Relaxed surfaces of GdAgHg6Cd4Te4Se8 (P1)

Miller indices refer to the conventional cell with roughly a = 13.3 Å, b = 7.7 Å, c = 7.3 Å, alpha = 89.8°, beta = 90.2°, gamma = 89.9°. A slab's termination, or an adsorbate's site, needn't be the most stable one. Unless it was free, the lattice is the bulk crystal's, which may come from another functional.

A (100) slab (1 Ag, 4 Cd, 1 Gd, 6 Hg, 8 Se and 4 Te atoms, net moment 7 μB), relaxed in r2SCAN+rVV10 with the first 8 atoms held:
24
Lattice="7.263 0 0 0.0312 7.6989 0 0 0 26.6599" pbc="T T F"
Hg 7.214 2.525 12.138
Se 1.053 4.993 12.098
Se 4.603 2.689 12.182
Ag 3.662 5.161 12.386
Gd 0.034 6.494 14.148
Hg 3.817 1.36 14.28
Se 1.059 1.348 14.369
Se 4.563 6.472 14.478
Se 1.07 5.202 7.593
Se 4.598 2.467 7.657
Hg 7.007 3.104 8.211
Hg 3.475 4.686 8.414
Cd 0.263 6.256 9.847
Te 1.09 1.258 9.936
Cd 3.933 1.383 9.955
Te 4.742 6.401 10.154
Cd 0.205 2.479 16.6
Te 4.628 2.569 16.698
Te 0.972 5.224 16.721
Cd 3.829 5.283 16.712
Hg 3.29 0.74 18.381
Hg 6.865 7.085 18.462
Se 0.908 1.498 18.96
Se 4.524 6.279 19.067

A (100) slab (1 Ag, 4 Cd, 1 Gd, 6 Hg, 8 Se and 4 Te atoms, net moment 7 μB), relaxed in r2SCAN+rVV10 with the first 8 atoms held:
24
Lattice="7.263 0 0 0.0312 7.6989 0 0 0 26.6936" pbc="T T F"
Cd 0.198 2.434 12.231
Te 1.011 5.154 12.245
Te 4.644 2.588 12.258
Cd 3.845 5.293 12.324
Hg 3.655 1.247 14.538
Se 0.978 1.273 14.464
Se 4.611 6.454 14.547
Hg 7.268 6.515 14.562
Se 4.381 2.324 7.593
Se 0.975 5.308 7.708
Hg 6.465 3.588 7.973
Ag 3.294 4.469 8.586
Gd 7.233 6.677 9.843
Hg 3.647 1.378 9.928
Se 0.932 1.541 9.877
Se 4.469 6.415 10.004
Se 4.626 2.639 16.608
Se 0.995 5.084 16.593
Hg 0.069 2.486 16.688
Hg 3.686 5.213 16.775
Cd 3.535 0.961 18.263
Cd 7.184 6.757 18.264
Te 0.952 1.465 19.11
Te 4.615 6.268 19.161

A (010) slab (2 Ag, 8 Cd, 2 Gd, 12 Hg, 16 Se and 8 Te atoms, net moment 14 μB), relaxed in r2SCAN+rVV10 with the first 24 atoms held:
48
Lattice="7.263 0 0 0.0725 13.2702 0 0 0 28.4737" pbc="T T F"
Te 1.118 6.665 11.607
Hg 3.727 10.952 11.636
Se 1.059 2.259 11.741
Se 1.05 11.026 11.662
Hg 3.817 2.348 11.754
Cd 3.959 6.657 11.797
Cd 0.271 13.258 12.825
Hg 7.214 4.489 12.921
Se 4.658 8.88 13.034
Hg 7.311 8.871 12.956
Te 4.716 13.231 12.979
Se 4.603 4.444 13.085
Se 1.053 4.526 15.389
Se 1.072 8.934 15.444
Te 1.084 13.242 15.545
Ag 3.662 4.238 15.557
Hg 3.745 8.736 15.573
Cd 3.918 13.162 15.684
Cd 0.233 6.742 16.618
Te 4.716 6.481 16.802
Se 4.684 10.938 16.843
Se 4.563 2.145 16.865
Gd 0.034 2.474 16.887
Hg 0.077 10.923 16.903
Te 0.961 13.23 7.53
Se 0.766 4.507 7.626
Se 0.857 8.944 7.609
Hg 3.216 8.687 8.492
Ag 3.068 4.219 8.613
Cd 3.454 13.095 8.64
Cd 0.206 6.743 8.877
Gd 0.056 2.378 9.118
Te 4.647 6.457 9.093
Hg 0.232 11.021 9.103
Se 4.525 2.132 9.159
Se 4.691 10.891 9.16
Te 1.147 6.687 19.334
Hg 4.006 10.984 19.404
Se 1.125 11.052 19.37
Se 1.015 2.243 19.478
Hg 3.96 2.195 19.481
Cd 4.045 6.636 19.51
Hg 6.929 8.972 20.031
Cd 7.101 13.244 19.978
Hg 6.869 4.539 20.052
Se 4.481 4.389 20.869
Se 4.545 8.828 20.88
Te 4.554 13.204 21.001

A (1-10) slab (2 Ag, 8 Cd, 2 Gd, 12 Hg, 16 Se and 8 Te atoms, net moment 14 μB), relaxed in r2SCAN+rVV10 with the first 16 atoms held:
48
Lattice="7.263 0 0 0.0412 15.3487 0 0 0 26.6536" pbc="T T F"
Cd 0.271 10.248 12.05
Te 4.716 2.391 12.092
Cd 0.233 2.709 12.063
Se 1.072 5.194 12.147
Hg 3.745 4.958 12.159
Te 4.716 10.148 12.17
Se 1.131 12.757 12.252
Hg 3.89 12.828 12.307
Te 1.149 1.287 14.346
Hg 0.077 6.183 14.407
Se 4.684 6.227 14.362
Te 1.084 8.87 14.395
Hg 7.286 14.094 14.391
Cd 3.991 1.185 14.506
Cd 3.918 8.732 14.476
Se 4.675 13.973 14.51
Se 4.607 2.294 7.46
Te 1.126 5.312 7.508
Se 4.631 10.058 7.637
Te 1.021 12.901 7.603
Hg 6.923 3.093 8.063
Cd 3.588 4.431 8.432
Hg 7.051 10.57 8.403
Cd 3.568 12.24 8.487
Ag 3.706 1.353 9.716
Se 1.047 1.473 9.849
Hg 3.763 8.833 9.81
Hg 0.086 6.278 9.883
Se 4.66 6.295 9.996
Se 1.055 8.869 9.958
Se 4.593 14.09 10.021
Gd 0.108 14.277 10.127
Se 1.1 4.975 16.538
Hg 3.855 4.969 16.585
Se 4.547 10.213 16.601
Se 1.187 12.979 16.596
Hg 0.104 2.408 16.688
Se 4.679 2.409 16.728
Gd 0.048 10.474 16.733
Ag 3.884 12.878 16.798
Cd 7.165 6.686 18.075
Hg 3.472 8.394 18.191
Cd 7.201 14.592 18.28
Hg 3.43 0.609 18.392
Se 0.973 8.938 18.827
Se 1.059 1.451 18.951
Te 4.639 6.102 19.041
Te 4.783 13.757 19.235

A (110) slab (2 Ag, 8 Cd, 2 Gd, 12 Hg, 16 Se and 8 Te atoms, net moment 14 μB), relaxed in r2SCAN+rVV10 with the first 24 atoms held:
48
Lattice="7.263 0 0 0.1037 15.335 0 0 0 28.9187" pbc="T T F"
Gd 7.266 1.543 12.181
Te 1.118 6.375 12.174
Hg 7.311 8.96 12.232
Se 4.532 1.247 12.328
Cd 3.959 6.463 12.341
Se 4.658 9.007 12.296
Te 1.084 14.039 12.277
Cd 3.918 14.041 12.437
Hg 7.214 5.152 14.402
Se 1.072 10.263 14.352
Se 1.059 2.631 14.502
Hg 3.817 2.715 14.467
Se 4.603 5.196 14.566
Hg 3.745 10.156 14.564
Se 4.684 12.699 14.556
Hg 7.34 12.716 14.616
Se 1.053 6.424 16.518
Cd 0.233 8.957 16.468
Cd 0.198 1.211 16.579
Te 4.644 1.265 16.726
Se 1.081 14.032 16.693
Hg 3.758 13.955 16.708
Ag 3.662 6.258 16.808
Te 4.716 8.824 16.758
Se 1.022 6.283 7.732
Se 4.499 9.211 7.913
Hg 6.76 8.199 8.253
Hg 3.381 6.986 8.584
Se 0.797 2.403 9.757
Cd 0.202 4.941 9.852
Te 4.568 13.063 9.891
Se 1.028 10.043 9.969
Te 4.619 4.979 10.059
Hg 3.705 10.462 10.216
Cd 7.082 12.225 10.508
Ag 3.102 2.764 10.748
Cd 3.354 3.027 18.42
Hg 6.88 12.627 18.366
Gd 7.183 5.066 18.617
Te 1.1 10.32 18.832
Cd 4.005 10.506 18.873
Te 0.846 2.26 19.139
Se 4.503 13.057 19.11
Se 4.482 5.223 19.156
Hg 6.823 8.574 20.342
Hg 3.1 7.208 20.505
Se 0.756 6.317 20.954
Se 4.484 9.201 21.183

A (2-10) slab (3 Ag, 12 Cd, 3 Gd, 18 Hg, 24 Se and 12 Te atoms, net moment 21 μB), relaxed in r2SCAN+rVV10 with the first 34 atoms held:
72
Lattice="7.263 0 0 0.01 20.3375 0 0 0 30.6695" pbc="T T F"
Te 4.716 6.684 11.925
Se 1.095 13.676 11.933
Hg 0.077 2.205 12.741
Se 4.684 2.261 12.714
Se 1.131 9.122 12.857
Hg 3.89 9.172 12.932
Cd 3.918 4.591 13.641
Te 1.084 4.748 13.61
Hg 0.089 18.357 13.633
Se 4.7 18.303 13.691
Hg 3.758 0.379 14.346
Te 4.757 13.884 14.336
Se 1.081 0.407 14.419
Cd 0.274 14.193 14.414
Hg 3.786 16.287 15.24
Hg 0.023 9.686 15.316
Se 1.113 16.514 15.306
Se 4.675 9.533 15.389
Se 4.635 5.169 16.117
Te 1.191 12.103 16.105
Cd 4.032 11.954 16.223
Gd 0.107 5.367 16.382
Ag 3.734 7.526 16.848
Te 4.747 0.85 16.949
Cd 0.302 0.984 16.868
Se 1.126 7.842 16.956
Se 4.725 16.765 17.737
Hg 0.119 16.709 17.765
Se 1.163 3.288 17.88
Hg 3.921 3.338 17.956
Te 1.125 19.252 18.633
Hg 0.12 12.523 18.657
Se 4.731 12.469 18.714
Cd 3.959 19.095 18.664
Se 4.491 8.09 7.661
Se 4.525 3.746 8.413
Hg 6.908 8.266 8.538
Te 0.899 10.73 8.539
Te 4.562 19.693 9.127
Cd 3.461 9.875 9.19
Hg 6.898 3.921 9.31
Hg 3.851 6.099 9.293
Se 1.034 6.188 9.406
Se 4.459 15.517 9.898
Cd 7.103 20.026 10.044
Hg 3.937 1.819 10.147
Se 1.098 1.963 10.278
Hg 6.767 15.406 10.817
Te 1.113 17.794 11.094
Se 4.497 11.172 11.194
Cd 4.009 17.789 11.158
Gd 7.267 11.202 11.368
Ag 3.79 13.827 11.738
Cd 0.291 6.813 11.867
Te 4.861 8.136 19.336
Se 1.15 14.929 19.434
Cd 0.436 8.43 19.496
Hg 3.903 14.895 19.462
Hg 3.336 10.335 19.711
Se 4.706 3.675 20.417
Hg 0.174 3.959 20.433
Cd 3.545 5.991 20.496
Se 0.982 10.809 20.497
Ag 3.19 1.627 21.221
Se 4.621 19.784 21.156
Te 1.009 6.421 21.377
Cd 7.207 16.061 21.436
Gd 0.142 20.078 21.361
Te 4.69 15.161 22.144
Hg 3.457 17.571 22.1
Se 0.935 2.159 22.227
Se 1.004 17.928 22.901

A (210) slab (3 Ag, 12 Cd, 3 Gd, 18 Hg, 24 Se and 12 Te atoms, net moment 21 μB), relaxed in r2SCAN+rVV10 with the first 33 atoms held:
72
Lattice="7.263 0 0 0.135 20.3167 0 0 0 30.6826" pbc="T T F"
Hg 7.214 4.846 12.015
Te 1.115 18.374 12.122
Se 4.603 4.941 12.155
Cd 3.949 18.428 12.272
Cd 0.233 9.118 12.719
Se 1.059 2.497 12.935
Hg 3.817 2.564 12.875
Te 4.716 9.087 13.037
Se 1.053 6.741 13.596
Hg 7.342 13.561 13.744
Se 4.69 13.626 13.789
Ag 3.662 6.68 13.925
Te 1.149 11.1 14.537
Cd 3.991 11.238 14.667
Se 4.715 17.855 14.714
Hg 7.372 17.891 14.765
Se 1.103 15.487 15.32
Cd 0.198 1.836 15.363
Te 4.644 1.935 15.484
Hg 3.776 15.456 15.555
Gd 7.297 6.538 16.129
Hg 3.789 19.748 16.335
Se 1.113 19.815 16.296
Se 4.563 6.306 16.364
Hg 7.245 10.676 17.043
Te 1.011 3.887 17.15
Se 4.634 10.77 17.184
Cd 3.845 3.941 17.301
Cd 0.264 14.948 17.747
Hg 3.849 8.394 17.904
Se 1.09 8.327 17.964
Te 4.747 14.917 18.065
Se 1.085 12.57 18.625
Te 4.357 3.605 7.577
Cd 6.888 3.193 8.372
Se 0.842 0.948 8.651
Se 4.457 7.925 8.651
Ag 3.235 1.788 9.241
Hg 6.871 7.677 9.366
Te 1.087 5.356 9.521
Se 4.495 12.193 9.506
Cd 4.007 5.482 9.587
Hg 6.89 11.842 10.246
Te 4.567 16.607 10.214
Se 1.093 9.704 10.308
Hg 3.959 9.777 10.452
Cd 7.099 16.095 11.047
Gd 7.175 0.691 11.146
Hg 3.919 14.105 11.225
Se 4.412 0.515 11.269
Se 1.101 13.876 11.274
Se 4.727 19.466 18.84
Hg 0.167 19.792 18.762
Ag 3.734 12.473 19.032
Te 1.082 17.098 19.446
Cd 3.922 17.063 19.662
Se 4.619 3.348 19.769
Hg 0.179 3.453 19.818
Hg 3.19 1.092 19.861
Cd 0.285 7.677 20.404
Te 4.665 7.72 20.529
Se 0.79 1.035 20.709
Hg 3.195 5.315 20.696
Gd 7.22 12.081 21.08
Cd 3.338 9.982 21.43
Se 0.796 5.348 21.52
Hg 6.938 15.969 21.499
Se 4.508 12.28 21.573
Hg 3.158 14.61 22.222
Se 4.566 16.702 22.224
Te 0.842 9.561 22.43
Se 0.78 14.007 22.898

A (3-10) slab (3 Ag, 12 Cd, 3 Gd, 18 Hg, 24 Se and 12 Te atoms, net moment 21 μB), relaxed in r2SCAN+rVV10 with the first 24 atoms held:
72
Lattice="7.263 0 0 -0.0212 26.6494 0 0 0 24.6142" pbc="T T F"
Te 4.695 24.326 11.524
Hg 0.046 6.481 11.59
Se 4.652 6.542 11.573
Te 4.685 11.034 11.632
Cd 0.239 11.181 11.579
Se 4.573 15.432 11.63
Se 4.658 2.139 11.723
Hg 0.048 2.203 11.676
Se 4.613 19.855 11.737
Hg 7.224 20.019 11.695
Cd 0.211 24.616 11.658
Gd 0.044 15.577 11.927
Hg 3.727 4.385 12.821
Ag 3.672 17.61 12.792
Se 1.05 4.399 12.898
Cd 3.887 8.655 12.923
Te 1.052 8.815 12.922
Te 1.128 22.244 12.925
Hg 3.724 26.516 12.864
Se 1.072 0.078 12.972
Se 1.1 13.253 13.007
Se 1.063 17.899 12.958
Cd 3.969 22.076 13.012
Hg 3.859 13.287 13.091
Se 4.272 0.018 7.621
Te 4.503 4.333 7.565
Se 4.381 13.276 7.599
Te 4.288 17.707 7.616
Se 4.458 8.878 7.67
Se 4.304 22.105 7.713
Hg 6.744 12.956 8.444
Hg 6.463 25.908 8.386
Cd 7.067 4.36 8.522
Hg 6.83 8.677 8.542
Cd 6.84 17.876 8.54
Ag 3.614 24.395 8.82
Hg 3.892 6.616 8.926
Se 0.99 10.952 9.049
Hg 3.81 11.089 8.953
Te 0.891 15.423 9.049
Te 0.951 1.909 9.06
Se 1.048 6.617 9.116
Cd 3.803 15.38 9.085
Hg 3.601 19.968 9.109
Se 0.791 20.095 9.108
Se 0.89 24.171 9.113
Cd 3.816 2.096 9.178
Gd 6.142 22.193 9.632
Te 4.759 17.727 15.362
Se 4.703 26.41 15.377
Te 4.742 4.312 15.477
Cd 0.37 4.399 15.457
Se 4.529 8.839 15.505
Cd 0.334 17.911 15.548
Se 4.688 22.122 15.546
Hg 0.278 26.551 15.542
Se 4.612 13.126 15.579
Hg 0.228 22.187 15.611
Hg 0.093 13.324 15.653
Gd 0.056 8.899 15.763
Ag 3.093 10.99 15.963
Cd 3.417 1.888 16.052
Hg 3.297 6.568 16.083
Cd 3.457 15.392 16.084
Hg 3.271 19.884 16.098
Hg 3.262 24.253 16.052
Se 0.882 24.392 16.924
Se 0.906 6.537 16.97
Se 0.8 11.167 17.012
Te 0.909 15.588 17.019
Se 0.897 20.046 16.979
Te 0.906 2.163 17.056
